Relaxed point defects in Al5Ge (Cmmm)

Each is one defect in a periodic cell, named by the atoms that it adds and removes. Nearby atoms may have rearranged, and its site needn't be the most stable one. Unless it was free, the lattice is the bulk crystal's, which may come from another functional.

One interstitial F atom (Al60FGe12), relaxed in PBEsol with the lattice free:
73
Lattice="6.0462 -6.1374 8.0223 6.0421 6.1568 8.04 -0.0317 -24.565 16.0567" pbc="T T T"
Al 1.974 -2.06 3.974
Al 3.984 -2.05 5.946
Al 1.991 -4.057 5.982
Al 4.084 2.129 6.067
Al 2.015 -10.221 8.024
Al 2.039 -6.125 8.033
Al 3.957 -4.026 7.96
Al 5.924 -3.92 9.861
Ge 2 -12.305 10.005
Al 4.018 -10.204 10.014
Al 6.058 -8.206 10.037
Ge 6.028 0.025 10.033
Ge 4.035 -6.066 10.098
F 6.861 -5.012 11.21
Al 1.989 -14.352 12.012
Al 4.011 -12.281 12.018
Al 6.025 -10.221 12.021
Al 3.951 -8.291 12.039
Al 6.042 -2.039 12.019
Al 8.093 0.019 12.028
Al 8.208 -3.918 12.144
Al 5.821 -6.311 12.231
Al 1.982 -16.389 13.997
Al 4.018 -14.373 14.014
Ge 6.128 -12.286 13.971
Ge 7.984 -6.096 14.024
Al 3.985 -10.226 14.057
Al 5.989 -8.299 14.086
Al 6.013 -4.032 14.071
Al 8.082 -2.031 14.098
Ge 10.12 0.038 14.077
Al 4.143 -12.308 15.903
Al 4.022 -16.392 16.041
Al 6.058 -14.376 16.032
Al 8.013 -8.2 16.022
Al 10.035 -6.111 16.01
Al 1.967 -22.523 16.052
Al 6.015 -10.222 16.061
Al 6.013 -6.152 16.056
Al 10.1 -2.029 16.083
Al 6.013 -20.503 18.031
Al 8.052 -14.364 18.043
Ge 6.03 -12.28 18.03
Al 8.022 -10.187 18.046
Al 10.018 -8.166 18.027
Al 3.977 -22.502 18.068
Ge 4.031 -18.411 18.07
Al 6.061 -16.374 18.05
Al 3.97 -24.545 20.012
Al 6.013 -22.473 20.043
Al 4.064 -20.418 20.072
Al 6.027 -18.411 20.06
Al 8.025 -16.363 20.059
Al 6.017 -14.355 20.06
Al 8.016 -12.293 20.061
Al 10.024 -10.184 20.069
Ge 5.972 -24.524 22.024
Ge 8.032 -18.424 22.021
Al 6.043 -20.477 22.075
Al 5.99 -16.32 22.066
Al 8.013 -14.375 22.081
Ge 9.923 -12.296 22.192
Al 5.976 -26.558 23.991
Al 8.059 -20.612 23.98
Al 7.992 -24.571 24.102
Al 6.024 -22.486 24.096
Al 6.047 -18.404 24.112
Al 10.018 -14.376 24.11
Ge 8.334 -18.698 25.746
Al 8.005 -26.635 26.088
Al 8.031 -22.484 26.087
Al 10.146 -20.598 26.067
Al 10.037 -22.484 28.085
